Relaxed structures from a DFT study of P on Si's site at the Si core of the basal 30° Shockley partial in SiC (P63mc)

They can include metastable forms and reference structures, such as a clean host or a free molecule. Learned potentials proposed many of the starting structures, and made any amorphous part.

The defect in the perfect supercell (C448PSi447, charge +1), relaxed in r2SCAN:
896
Lattice="18.6574 -20.1532 -1.5388 18.6574 20.1532 1.5388 0 0 12.3107" pbc="T T T"
Si 17.76 -17.639 0.015
C 17.773 -15.752 -0.006
Si 15.99 -15.117 -0.001
Si 21.324 -15.116 0.002
C 15.994 -13.231 0
C 21.322 -13.231 -0.001
Si 14.214 -12.596 0
Si 19.546 -12.596 0
Si 24.878 -12.595 0
C 14.216 -10.703 0
C 19.546 -10.704 0
C 24.877 -10.702 0
Si 10.661 -10.078 0
Si 15.992 -10.077 0
Si 21.323 -10.077 0
Si 26.654 -10.077 0
C 10.661 -8.189 0
C 15.992 -8.19 0
C 21.323 -8.19 0
C 26.654 -8.189 0
Si 7.108 -7.559 0
Si 12.438 -7.558 0
Si 17.769 -7.558 0
Si 23.1 -7.558 0
Si 28.43 -7.558 0
C 7.106 -5.663 0
C 12.438 -5.664 0
C 17.769 -5.664 0
C 23.1 -5.664 0
C 28.431 -5.663 0
Si 5.332 -5.041 0
Si 10.662 -5.04 0
Si 15.992 -5.04 0
Si 21.323 -5.04 0
Si 26.653 -5.04 0
Si 31.982 -5.042 0
C 10.66 -3.151 0
C 15.992 -3.152 0
C 21.323 -3.152 0
C 26.654 -3.151 0
C 31.985 -3.151 0
C 5.329 -3.15 0
Si 3.558 -2.521 0
Si 8.885 -2.52 0
Si 14.215 -2.52 0
Si 19.546 -2.52 0
Si 24.876 -2.52 0
Si 30.205 -2.521 0
C 3.555 -0.624 0
C 8.883 -0.625 0
C 14.215 -0.626 0
C 19.546 -0.626 0
C 24.878 -0.626 0
C 30.211 -0.625 0
C 35.601 -0.604 0
P 0 0.001 0
Si 5.339 0.001 0
Si 10.662 -0.001 0
Si 15.992 -0.002 0
Si 21.323 -0.002 0
Si 26.653 -0.001 0
Si 31.983 0.002 0
C 18.658 -18.265 1.541
Si 20.438 -17.63 1.543
C 15.104 -15.74 1.538
C 20.435 -15.741 1.54
Si 18.659 -15.116 1.539
C 13.327 -13.227 1.539
C 18.657 -13.231 1.537
C 23.988 -13.227 1.539
Si 16.88 -12.596 1.539
Si 22.212 -12.596 1.538
C 11.55 -10.702 1.539
C 16.881 -10.703 1.539
C 22.211 -10.703 1.538
Si 13.326 -10.077 1.539
Si 18.657 -10.077 1.539
Si 23.989 -10.077 1.539
C 7.996 -8.189 1.539
C 13.326 -8.19 1.539
C 18.657 -8.19 1.539
C 23.988 -8.19 1.539
C 29.319 -8.189 1.539
Si 9.773 -7.558 1.539
Si 15.103 -7.558 1.539
Si 20.434 -7.558 1.539
Si 25.765 -7.558 1.539
C 9.772 -5.663 1.539
C 15.103 -5.664 1.539
C 20.434 -5.664 1.539
C 25.765 -5.664 1.539
C 31.096 -5.663 1.539
Si 7.997 -5.04 1.539
Si 13.327 -5.04 1.539
Si 18.657 -5.04 1.539
Si 23.988 -5.04 1.539
Si 29.318 -5.04 1.539
C 7.995 -3.151 1.539
C 13.326 -3.151 1.539
C 18.657 -3.152 1.539
C 23.989 -3.151 1.539
C 29.32 -3.151 1.539
Si 6.221 -2.52 1.539
Si 11.55 -2.52 1.539
Si 16.881 -2.52 1.539
Si 22.211 -2.52 1.539
Si 27.541 -2.52 1.539
Si 32.871 -2.522 1.537
C 0.857 -0.604 1.486
C 6.217 -0.625 1.539
C 11.549 -0.625 1.539
C 16.88 -0.626 1.539
C 22.212 -0.626 1.539
C 27.544 -0.625 1.539
C 32.886 -0.625 1.531
Si 2.678 0.009 1.529
Si 7.998 -0.001 1.539
Si 13.327 -0.002 1.539
Si 18.657 -0.002 1.539
Si 23.988 -0.002 1.539
Si 29.318 -0.001 1.538
C 2.666 1.888 1.54
C 7.996 1.887 1.539
C 13.326 1.887 1.539
C 18.657 1.887 1.539
C 23.988 1.887 1.539
C 29.319 1.888 1.539
C 34.649 1.888 1.539
Si 4.45 2.523 1.54
Si 9.775 2.519 1.539
Si 15.104 2.518 1.539
Si 20.434 2.518 1.539
Si 25.764 2.519 1.539
Si 31.092 2.521 1.539
C 4.442 4.413 1.538
C 9.773 4.413 1.539
C 15.104 4.413 1.539
C 20.434 4.413 1.539
C 25.765 4.413 1.539
C 31.095 4.414 1.539
Si 7.998 5.038 1.539
Si 13.327 5.037 1.539
Si 18.657 5.036 1.539
Si 23.987 5.037 1.539
Si 29.316 5.038 1.539
C 7.996 6.926 1.539
C 13.327 6.926 1.539
C 18.657 6.926 1.539
C 23.988 6.926 1.539
C 29.319 6.926 1.539
Si 11.551 7.557 1.539
Si 16.881 7.555 1.539
Si 22.211 7.556 1.539
Si 27.541 7.557 1.539
C 11.55 9.452 1.539
C 16.881 9.452 1.539
C 22.211 9.452 1.539
C 27.542 9.452 1.539
Si 13.327 10.074 1.539
Si 18.657 10.073 1.539
Si 23.988 10.075 1.539
C 13.327 11.965 1.539
C 18.657 11.965 1.539
C 23.987 11.965 1.539
Si 15.103 12.593 1.539
Si 20.435 12.591 1.539
C 15.104 14.492 1.539
C 20.435 14.49 1.539
Si 18.658 15.098 1.539
C 18.657 16.994 1.539
Si 16.889 17.617 1.539
Si 34.651 0.009 1.554
Si 17.766 -17.63 3.083
C 17.769 -15.74 3.077
Si 15.991 -15.113 3.078
Si 21.325 -15.113 3.079
C 15.992 -13.227 3.078
C 21.323 -13.228 3.077
Si 14.214 -12.595 3.078
Si 19.546 -12.596 3.077
Si 24.878 -12.595 3.078
C 14.215 -10.702 3.078
C 19.546 -10.703 3.077
C 24.877 -10.702 3.078
Si 10.661 -10.077 3.078
Si 15.992 -10.077 3.078
Si 21.323 -10.077 3.078
Si 26.654 -10.077 3.078
C 10.661 -8.189 3.078
C 15.992 -8.19 3.078
C 21.323 -8.19 3.078
C 26.654 -8.189 3.078
Si 7.108 -7.559 3.078
Si 12.438 -7.558 3.078
Si 17.769 -7.558 3.078
Si 23.1 -7.558 3.078
Si 28.43 -7.558 3.078
C 7.106 -5.663 3.078
C 12.438 -5.664 3.078
C 17.769 -5.664 3.078
C 23.1 -5.664 3.078
C 28.431 -5.663 3.078
Si 5.331 -5.041 3.078
Si 10.661 -5.04 3.078
Si 15.992 -5.04 3.078
Si 21.323 -5.04 3.078
Si 26.653 -5.04 3.078
Si 31.983 -5.041 3.077
C 10.66 -3.151 3.078
C 15.992 -3.152 3.078
C 21.323 -3.152 3.078
C 26.654 -3.151 3.078
C 5.328 -3.15 3.077
C 31.987 -3.15 3.077
Si 3.554 -2.522 3.079
Si 8.885 -2.52 3.078
Si 14.215 -2.52 3.078
Si 19.546 -2.52 3.078
Si 24.876 -2.52 3.078
Si 30.207 -2.52 3.077
C 3.539 -0.625 3.071
C 8.883 -0.625 3.078
C 14.214 -0.626 3.078
C 19.546 -0.626 3.078
C 24.878 -0.626 3.077
C 30.213 -0.625 3.075
C 35.537 -0.624 3.08
Si 5.33 0 3.075
Si 10.662 -0.001 3.078
Si 15.992 -0.002 3.078
Si 21.323 -0.002 3.078
Si 26.653 -0.001 3.078
Si 31.986 0 3.077
Si 37.3 0.009 3.085
C 5.329 1.887 3.078
C 10.661 1.887 3.078
C 15.992 1.887 3.078
C 21.323 1.887 3.078
C 26.654 1.887 3.078
C 31.985 1.887 3.077
Si 7.11 2.52 3.078
Si 12.439 2.518 3.078
Si 17.769 2.518 3.078
Si 23.099 2.518 3.078
Si 28.428 2.519 3.078
Si 33.756 2.523 3.082
C 7.107 4.413 3.077
C 12.438 4.413 3.078
C 17.769 4.413 3.078
C 23.1 4.413 3.078
C 28.43 4.413 3.078
Si 5.333 5.04 3.078
Si 10.662 5.037 3.078
Si 15.992 5.036 3.078
Si 21.322 5.036 3.078
Si 26.652 5.037 3.078
Si 31.982 5.039 3.078
C 10.662 6.926 3.078
C 15.992 6.926 3.078
C 21.323 6.926 3.078
C 26.653 6.926 3.078
Si 8.886 7.557 3.078
Si 14.215 7.556 3.078
Si 19.546 7.555 3.078
Si 24.876 7.557 3.078
Si 30.206 7.558 3.078
C 8.885 9.452 3.078
C 14.215 9.452 3.078
C 19.546 9.452 3.078
C 24.876 9.452 3.078
Si 10.662 10.075 3.078
Si 15.992 10.073 3.078
Si 21.323 10.073 3.078
Si 26.653 10.075 3.078
C 15.992 11.965 3.078
C 21.323 11.964 3.078
Si 12.438 12.594 3.078
Si 17.769 12.591 3.079
Si 23.1 12.594 3.078
C 17.769 14.49 3.078
C 23.098 14.492 3.078
Si 15.992 15.111 3.077
Si 21.323 15.111 3.078
C 15.996 17.009 3.075
C 21.318 17.009 3.076
Si 19.542 17.617 3.07
C 18.659 -18.266 4.617
Si 20.436 -17.631 4.617
C 15.104 -15.739 4.617
C 20.434 -15.739 4.617
Si 18.659 -15.113 4.617
C 13.326 -13.227 4.617
C 18.657 -13.228 4.616
C 23.988 -13.227 4.616
Si 16.88 -12.594 4.617
Si 22.212 -12.595 4.616
C 11.55 -10.702 4.617
C 16.88 -10.702 4.617
C 22.211 -10.702 4.616
Si 13.326 -10.077 4.617
Si 18.657 -10.077 4.617
Si 23.989 -10.077 4.617
C 7.996 -8.189 4.616
C 13.326 -8.189 4.617
C 18.657 -8.19 4.617
C 23.988 -8.189 4.617
C 29.319 -8.189 4.617
Si 9.773 -7.558 4.617
Si 15.103 -7.558 4.617
Si 20.434 -7.558 4.617
Si 25.765 -7.558 4.617
C 9.772 -5.663 4.616
C 15.103 -5.664 4.617
C 20.434 -5.664 4.617
C 25.765 -5.663 4.617
C 31.097 -5.662 4.616
Si 7.996 -5.04 4.617
Si 13.326 -5.04 4.617
Si 18.657 -5.04 4.617
Si 23.988 -5.04 4.617
Si 29.318 -5.04 4.616
C 7.994 -3.15 4.616
C 13.326 -3.151 4.617
C 18.657 -3.152 4.617
C 23.989 -3.151 4.617
C 29.321 -3.15 4.616
Si 6.219 -2.521 4.617
Si 11.55 -2.52 4.617
Si 16.881 -2.52 4.617
Si 22.211 -2.52 4.617
Si 27.542 -2.52 4.616
Si 32.871 -2.52 4.617
C 0.889 -0.625 4.606
C 6.213 -0.625 4.615
C 11.548 -0.625 4.617
C 16.88 -0.626 4.617
C 22.212 -0.626 4.617
C 27.545 -0.625 4.616
C 32.874 -0.625 4.616
Si 2.666 0.002 4.617
Si 7.995 -0.001 4.616
Si 13.327 -0.002 4.617
Si 18.657 -0.002 4.617
Si 23.988 -0.002 4.616
Si 29.319 -0.001 4.616
Si 34.645 0.001 4.622
C 2.665 1.888 4.617
C 7.995 1.887 4.617
C 13.326 1.887 4.617
C 18.657 1.887 4.617
C 23.988 1.887 4.617
C 29.319 1.887 4.616
C 34.65 1.888 4.617
Si 4.445 2.521 4.617
Si 9.774 2.519 4.617
Si 15.104 2.518 4.617
Si 20.434 2.518 4.617
Si 25.764 2.518 4.617
Si 31.093 2.52 4.617
C 4.443 4.414 4.617
C 9.773 4.413 4.617
C 15.103 4.413 4.617
C 20.434 4.413 4.617
C 25.765 4.413 4.617
C 31.096 4.413 4.616
Si 7.998 5.038 4.617
Si 13.327 5.037 4.617
Si 18.657 5.036 4.617
Si 23.987 5.037 4.617
Si 29.317 5.038 4.617
C 7.996 6.926 4.617
C 13.327 6.926 4.617
C 18.657 6.926 4.617
C 23.988 6.926 4.617
C 29.319 6.926 4.617
Si 11.55 7.557 4.617
Si 16.881 7.556 4.617
Si 22.211 7.556 4.617
Si 27.541 7.557 4.616
C 11.55 9.452 4.617
C 16.881 9.452 4.617
C 22.211 9.452 4.617
C 27.542 9.452 4.617
Si 13.327 10.075 4.617
Si 18.657 10.073 4.617
Si 23.988 10.074 4.617
C 13.327 11.965 4.617
C 18.658 11.965 4.617
C 23.988 11.965 4.616
Si 15.103 12.594 4.616
Si 20.435 12.593 4.617
C 15.105 14.493 4.616
C 20.434 14.491 4.616
Si 18.659 15.111 4.616
C 18.659 17.01 4.613
Si 16.879 17.632 4.619
Si 17.766 -17.63 6.151
C 17.769 -15.74 6.156
Si 15.991 -15.113 6.155
Si 21.325 -15.113 6.154
C 15.992 -13.227 6.155
C 21.323 -13.228 6.156
Si 14.214 -12.595 6.155
Si 19.546 -12.596 6.156
Si 24.878 -12.595 6.155
C 14.215 -10.702 6.155
C 19.546 -10.703 6.156
C 24.877 -10.702 6.155
Si 10.661 -10.077 6.155
Si 15.992 -10.077 6.155
Si 21.323 -10.077 6.156
Si 26.654 -10.077 6.155
C 10.661 -8.189 6.155
C 15.992 -8.19 6.155
C 21.323 -8.19 6.155
C 26.654 -8.189 6.155
Si 7.108 -7.559 6.155
Si 12.438 -7.558 6.155
Si 17.769 -7.558 6.155
Si 23.1 -7.558 6.155
Si 28.43 -7.558 6.155
C 7.107 -5.663 6.155
C 12.437 -5.664 6.155
C 17.769 -5.664 6.155
C 23.1 -5.664 6.155
C 28.431 -5.663 6.155
Si 5.332 -5.041 6.155
Si 10.661 -5.04 6.155
Si 15.992 -5.04 6.155
Si 21.323 -5.04 6.155
Si 26.653 -5.04 6.155
Si 31.984 -5.041 6.155
C 5.329 -3.151 6.155
C 10.66 -3.151 6.155
C 15.992 -3.152 6.155
C 21.323 -3.152 6.155
C 26.655 -3.151 6.155
C 31.986 -3.15 6.155
Si 3.555 -2.521 6.155
Si 8.884 -2.52 6.155
Si 14.215 -2.52 6.155
Si 19.546 -2.52 6.155
Si 24.877 -2.52 6.155
Si 30.206 -2.52 6.155
C 3.55 -0.625 6.155
C 8.88 -0.625 6.155
C 14.215 -0.626 6.155
C 19.546 -0.626 6.155
C 24.878 -0.626 6.155
C 30.209 -0.625 6.155
C 35.539 -0.625 6.155
Si -0.003 0.001 6.155
Si 5.33 0 6.155
Si 10.661 -0.001 6.155
Si 15.992 -0.002 6.155
Si 21.323 -0.002 6.155
Si 26.654 -0.001 6.155
Si 31.981 0 6.155
C 5.33 1.888 6.155
C 10.66 1.887 6.155
C 15.992 1.887 6.155
C 21.323 1.887 6.155
C 26.654 1.887 6.155
C 31.984 1.888 6.155
Si 7.11 2.52 6.155
Si 12.439 2.518 6.155
Si 17.769 2.518 6.155
Si 23.099 2.518 6.155
Si 28.429 2.519 6.155
Si 33.757 2.522 6.155
C 7.108 4.413 6.155
C 12.438 4.413 6.155
C 17.769 4.413 6.155
C 23.1 4.413 6.155
C 28.431 4.413 6.155
Si 5.333 5.039 6.155
Si 10.662 5.037 6.155
Si 15.992 5.036 6.155
Si 21.322 5.036 6.155
Si 26.652 5.037 6.155
Si 31.982 5.039 6.155
C 10.662 6.926 6.155
C 15.992 6.926 6.155
C 21.323 6.926 6.155
C 26.653 6.926 6.155
Si 8.886 7.557 6.155
Si 14.216 7.556 6.155
Si 19.546 7.556 6.155
Si 24.876 7.556 6.155
Si 30.206 7.558 6.155
C 8.885 9.452 6.155
C 14.216 9.452 6.155
C 19.546 9.452 6.155
C 24.876 9.452 6.155
Si 10.662 10.075 6.155
Si 15.992 10.074 6.155
Si 21.323 10.074 6.155
Si 26.653 10.075 6.155
C 15.993 11.966 6.155
C 21.323 11.965 6.155
Si 12.438 12.595 6.155
Si 17.769 12.594 6.155
Si 23.1 12.594 6.155
C 17.77 14.493 6.155
C 23.099 14.49 6.155
Si 15.992 15.112 6.156
Si 21.324 15.111 6.156
C 15.993 17.004 6.155
C 21.322 17.003 6.155
Si 19.549 17.631 6.156
C 18.658 -18.266 7.693
Si 20.438 -17.63 7.69
C 15.104 -15.74 7.695
C 20.435 -15.741 7.693
Si 18.659 -15.116 7.694
C 13.327 -13.228 7.694
C 18.657 -13.231 7.696
C 23.988 -13.227 7.694
Si 16.88 -12.596 7.694
Si 22.212 -12.596 7.694
C 11.55 -10.702 7.694
C 16.881 -10.703 7.694
C 22.211 -10.703 7.695
Si 13.326 -10.077 7.694
Si 18.657 -10.077 7.694
Si 23.989 -10.077 7.694
C 7.996 -8.189 7.694
C 13.326 -8.19 7.694
C 18.657 -8.19 7.694
C 23.988 -8.19 7.694
C 29.319 -8.189 7.694
Si 9.773 -7.558 7.694
Si 15.103 -7.558 7.694
Si 20.434 -7.558 7.694
Si 25.765 -7.558 7.694
C 9.772 -5.663 7.694
C 15.103 -5.664 7.694
C 20.434 -5.664 7.694
C 25.765 -5.664 7.694
C 31.097 -5.662 7.695
Si 7.996 -5.04 7.694
Si 13.326 -5.04 7.694
Si 18.657 -5.04 7.694
Si 23.988 -5.04 7.694
Si 29.318 -5.04 7.694
C 7.994 -3.15 7.695
C 13.326 -3.151 7.694
C 18.657 -3.152 7.694
C 23.989 -3.151 7.694
C 29.321 -3.15 7.695
Si 6.219 -2.521 7.694
Si 11.55 -2.52 7.694
Si 16.881 -2.52 7.694
Si 22.211 -2.52 7.694
Si 27.542 -2.52 7.694
Si 32.871 -2.52 7.694
C 0.889 -0.625 7.705
C 6.213 -0.625 7.696
C 11.548 -0.625 7.694
C 16.88 -0.626 7.694
C 22.212 -0.626 7.694
C 27.545 -0.625 7.695
C 32.874 -0.625 7.694
Si 2.666 0.002 7.694
Si 7.995 -0.001 7.695
Si 13.327 -0.002 7.694
Si 18.657 -0.002 7.694
Si 23.988 -0.002 7.694
Si 29.319 -0.001 7.695
Si 34.645 0.001 7.689
C 2.665 1.888 7.694
C 7.995 1.887 7.694
C 13.326 1.887 7.694
C 18.657 1.887 7.694
C 23.988 1.887 7.694
C 29.319 1.887 7.695
C 34.65 1.888 7.694
Si 4.445 2.521 7.693
Si 9.774 2.519 7.694
Si 15.104 2.518 7.694
Si 20.434 2.518 7.694
Si 25.764 2.518 7.694
Si 31.093 2.52 7.694
C 4.442 4.414 7.694
C 9.773 4.413 7.694
C 15.103 4.413 7.694
C 20.434 4.413 7.694
C 25.765 4.413 7.694
C 31.096 4.413 7.694
Si 7.998 5.038 7.694
Si 13.327 5.037 7.694
Si 18.657 5.036 7.694
Si 23.987 5.037 7.694
Si 29.317 5.038 7.694
C 7.996 6.926 7.694
C 13.327 6.926 7.694
C 18.657 6.926 7.694
C 23.988 6.926 7.694
C 29.319 6.926 7.694
Si 11.551 7.557 7.694
Si 16.881 7.556 7.694
Si 22.211 7.556 7.694
Si 27.541 7.557 7.694
C 11.55 9.452 7.694
C 16.881 9.452 7.694
C 22.211 9.452 7.694
C 27.541 9.452 7.694
Si 13.327 10.075 7.694
Si 18.657 10.074 7.694
Si 23.988 10.074 7.694
C 13.327 11.965 7.694
C 18.657 11.966 7.694
C 23.988 11.964 7.694
Si 15.103 12.594 7.694
Si 20.435 12.593 7.694
C 15.105 14.491 7.694
C 20.434 14.491 7.694
Si 18.659 15.112 7.694
C 18.658 17.005 7.694
Si 16.88 17.632 7.694
Si 17.76 -17.639 9.218
C 17.773 -15.753 9.239
Si 15.99 -15.117 9.234
Si 21.324 -15.116 9.231
C 15.994 -13.231 9.233
C 21.322 -13.231 9.234
Si 14.214 -12.596 9.233
Si 19.546 -12.596 9.233
Si 24.878 -12.595 9.233
C 14.216 -10.703 9.233
C 19.546 -10.704 9.233
C 24.877 -10.702 9.233
Si 10.661 -10.078 9.233
Si 15.992 -10.077 9.233
Si 21.323 -10.077 9.233
Si 26.654 -10.077 9.233
C 10.661 -8.189 9.233
C 15.992 -8.19 9.233
C 21.323 -8.19 9.233
C 26.654 -8.189 9.233
Si 7.108 -7.559 9.233
Si 12.438 -7.558 9.233
Si 17.769 -7.558 9.233
Si 23.1 -7.558 9.233
Si 28.43 -7.558 9.233
C 7.106 -5.663 9.233
C 12.438 -5.664 9.233
C 17.769 -5.664 9.233
C 23.1 -5.664 9.233
C 28.431 -5.663 9.233
Si 5.331 -5.041 9.233
Si 10.661 -5.04 9.233
Si 15.992 -5.04 9.233
Si 21.323 -5.04 9.233
Si 26.653 -5.04 9.233
Si 31.983 -5.041 9.234
C 10.66 -3.151 9.233
C 15.992 -3.152 9.233
C 21.323 -3.152 9.233
C 26.654 -3.151 9.233
C 5.328 -3.15 9.234
C 31.987 -3.149 9.234
Si 3.553 -2.522 9.232
Si 8.885 -2.52 9.233
Si 14.215 -2.52 9.233
Si 19.546 -2.52 9.233
Si 24.876 -2.52 9.233
Si 30.207 -2.52 9.234
C 3.539 -0.625 9.239
C 8.883 -0.625 9.233
C 14.214 -0.626 9.233
C 19.546 -0.626 9.233
C 24.878 -0.626 9.233
C 30.213 -0.625 9.236
C 35.537 -0.624 9.231
Si 5.329 0 9.236
Si 10.662 -0.001 9.233
Si 15.992 -0.002 9.233
Si 21.323 -0.002 9.233
Si 26.653 -0.001 9.233
Si 31.986 0 9.234
Si 37.3 0.009 9.226
C 5.329 1.887 9.233
C 10.661 1.887 9.233
C 15.992 1.887 9.233
C 21.323 1.887 9.233
C 26.654 1.887 9.233
C 31.985 1.887 9.234
Si 7.11 2.519 9.233
Si 12.439 2.518 9.233
Si 17.769 2.518 9.233
Si 23.099 2.518 9.233
Si 28.428 2.519 9.233
Si 33.756 2.523 9.229
C 7.107 4.413 9.233
C 12.438 4.413 9.233
C 17.769 4.413 9.233
C 23.1 4.413 9.233
C 28.43 4.413 9.233
Si 5.333 5.039 9.232
Si 10.662 5.037 9.233
Si 15.992 5.036 9.233
Si 21.322 5.036 9.233
Si 26.652 5.037 9.233
Si 31.982 5.039 9.233
C 10.662 6.926 9.233
C 15.992 6.926 9.233
C 21.323 6.926 9.233
C 26.653 6.926 9.233
Si 8.886 7.558 9.233
Si 14.216 7.556 9.233
Si 19.546 7.556 9.233
Si 24.876 7.557 9.233
Si 30.206 7.558 9.233
C 8.885 9.452 9.233
C 14.216 9.452 9.233
C 19.546 9.452 9.233
C 24.876 9.452 9.233
Si 10.662 10.075 9.233
Si 15.992 10.074 9.233
Si 21.323 10.074 9.233
Si 26.653 10.075 9.233
C 15.993 11.966 9.233
C 21.323 11.965 9.233
Si 12.438 12.595 9.233
Si 17.769 12.594 9.233
Si 23.1 12.593 9.233
C 17.77 14.493 9.234
C 23.099 14.49 9.233
Si 15.992 15.112 9.233
Si 21.324 15.111 9.232
C 15.993 17.004 9.233
C 21.322 17.003 9.233
Si 19.549 17.631 9.233
C 18.658 -18.329 10.772
Si 20.453 -17.639 10.772
C 20.427 -15.752 10.772
C 15.103 -15.742 10.772
Si 18.658 -15.114 10.772
C 13.327 -13.228 10.772
C 18.657 -13.231 10.772
C 23.988 -13.227 10.772
Si 16.88 -12.596 10.772
Si 22.213 -12.596 10.772
C 11.55 -10.702 10.772
C 16.881 -10.704 10.772
C 22.211 -10.703 10.772
Si 13.326 -10.078 10.772
Si 18.657 -10.078 10.772
Si 23.989 -10.077 10.772
C 7.996 -8.189 10.772
C 13.327 -8.19 10.772
C 18.657 -8.19 10.772
C 23.988 -8.19 10.772
C 29.319 -8.189 10.772
Si 9.773 -7.558 10.772
Si 15.103 -7.558 10.772
Si 20.434 -7.558 10.772
Si 25.765 -7.558 10.772
C 9.772 -5.663 10.772
C 15.103 -5.664 10.772
C 20.434 -5.664 10.772
C 25.765 -5.664 10.772
C 31.096 -5.663 10.772
Si 7.997 -5.04 10.772
Si 13.327 -5.04 10.772
Si 18.657 -5.04 10.772
Si 23.988 -5.04 10.772
Si 29.318 -5.04 10.772
C 7.995 -3.151 10.772
C 13.326 -3.151 10.772
C 18.657 -3.152 10.772
C 23.989 -3.151 10.772
C 29.32 -3.151 10.772
Si 6.221 -2.521 10.771
Si 11.55 -2.52 10.772
Si 16.881 -2.52 10.772
Si 22.211 -2.52 10.772
Si 27.541 -2.52 10.772
Si 32.871 -2.522 10.774
C 0.857 -0.604 10.825
C 6.217 -0.625 10.772
C 11.549 -0.625 10.772
C 16.88 -0.626 10.772
C 22.212 -0.626 10.772
C 27.544 -0.625 10.772
C 32.887 -0.625 10.78
Si 2.678 0.009 10.781
Si 7.998 -0.001 10.771
Si 13.327 -0.002 10.772
Si 18.657 -0.002 10.772
Si 23.988 -0.002 10.772
Si 29.318 -0.001 10.772
Si 34.651 0.009 10.757
C 2.666 1.888 10.771
C 7.996 1.887 10.772
C 13.326 1.887 10.772
C 18.657 1.887 10.772
C 23.988 1.887 10.772
C 29.319 1.888 10.772
C 34.649 1.888 10.772
Si 4.45 2.523 10.771
Si 9.775 2.519 10.772
Si 15.104 2.518 10.772
Si 20.434 2.518 10.772
Si 25.764 2.519 10.772
Si 31.092 2.521 10.771
C 4.442 4.413 10.772
C 9.773 4.413 10.772
C 15.104 4.413 10.772
C 20.434 4.413 10.772
C 25.765 4.413 10.772
C 31.095 4.414 10.772
Si 7.998 5.038 10.772
Si 13.327 5.037 10.772
Si 18.657 5.036 10.772
Si 23.987 5.037 10.772
Si 29.316 5.038 10.772
C 7.996 6.926 10.772
C 13.327 6.926 10.772
C 18.657 6.926 10.772
C 23.988 6.926 10.772
C 29.319 6.926 10.772
Si 11.551 7.557 10.772
Si 16.881 7.556 10.772
Si 22.211 7.556 10.772
Si 27.541 7.557 10.772
C 11.55 9.452 10.772
C 16.881 9.452 10.772
C 22.211 9.452 10.772
C 27.542 9.452 10.772
Si 13.327 10.075 10.772
Si 18.657 10.073 10.772
Si 23.988 10.074 10.772
C 13.327 11.965 10.772
C 18.658 11.965 10.772
C 23.988 11.965 10.772
Si 15.104 12.594 10.772
Si 20.435 12.593 10.772
C 15.105 14.493 10.773
C 20.434 14.492 10.772
Si 18.659 15.111 10.772
C 18.658 17.01 10.775
Si 16.879 17.632 10.769
C 5.331 1.888 12.311
C 10.661 1.887 12.311
C 15.992 1.887 12.311
C 21.323 1.887 12.311
C 26.654 1.887 12.311
C 31.985 1.888 12.311
Si 7.112 2.52 12.311
Si 12.439 2.518 12.311
Si 17.769 2.518 12.311
Si 23.099 2.518 12.311
Si 28.428 2.519 12.311
Si 33.755 2.522 12.311
C 7.108 4.414 12.311
C 12.438 4.413 12.311
C 17.769 4.413 12.311
C 23.1 4.413 12.311
C 28.43 4.414 12.311
Si 5.333 5.04 12.311
Si 10.663 5.037 12.311
Si 15.992 5.036 12.311
Si 21.322 5.036 12.311
Si 26.652 5.037 12.311
Si 31.98 5.039 12.311
C 10.662 6.926 12.311
C 15.992 6.926 12.311
C 21.323 6.926 12.311
C 26.653 6.926 12.311
Si 8.886 7.557 12.311
Si 14.215 7.556 12.311
Si 19.546 7.555 12.311
Si 24.876 7.557 12.311
Si 30.206 7.558 12.311
C 8.885 9.452 12.311
C 14.215 9.452 12.311
C 19.546 9.452 12.311
C 24.876 9.452 12.311
Si 10.662 10.075 12.311
Si 15.992 10.073 12.311
Si 21.323 10.073 12.31
Si 26.653 10.075 12.311
C 15.992 11.965 12.311
C 21.323 11.964 12.31
Si 12.438 12.594 12.311
Si 17.769 12.591 12.31
Si 23.1 12.594 12.311
C 17.769 14.49 12.31
C 23.098 14.492 12.311
Si 15.992 15.111 12.312
Si 21.323 15.111 12.31
C 15.996 17.009 12.313
C 21.318 17.009 12.312
Si 19.542 17.617 12.319
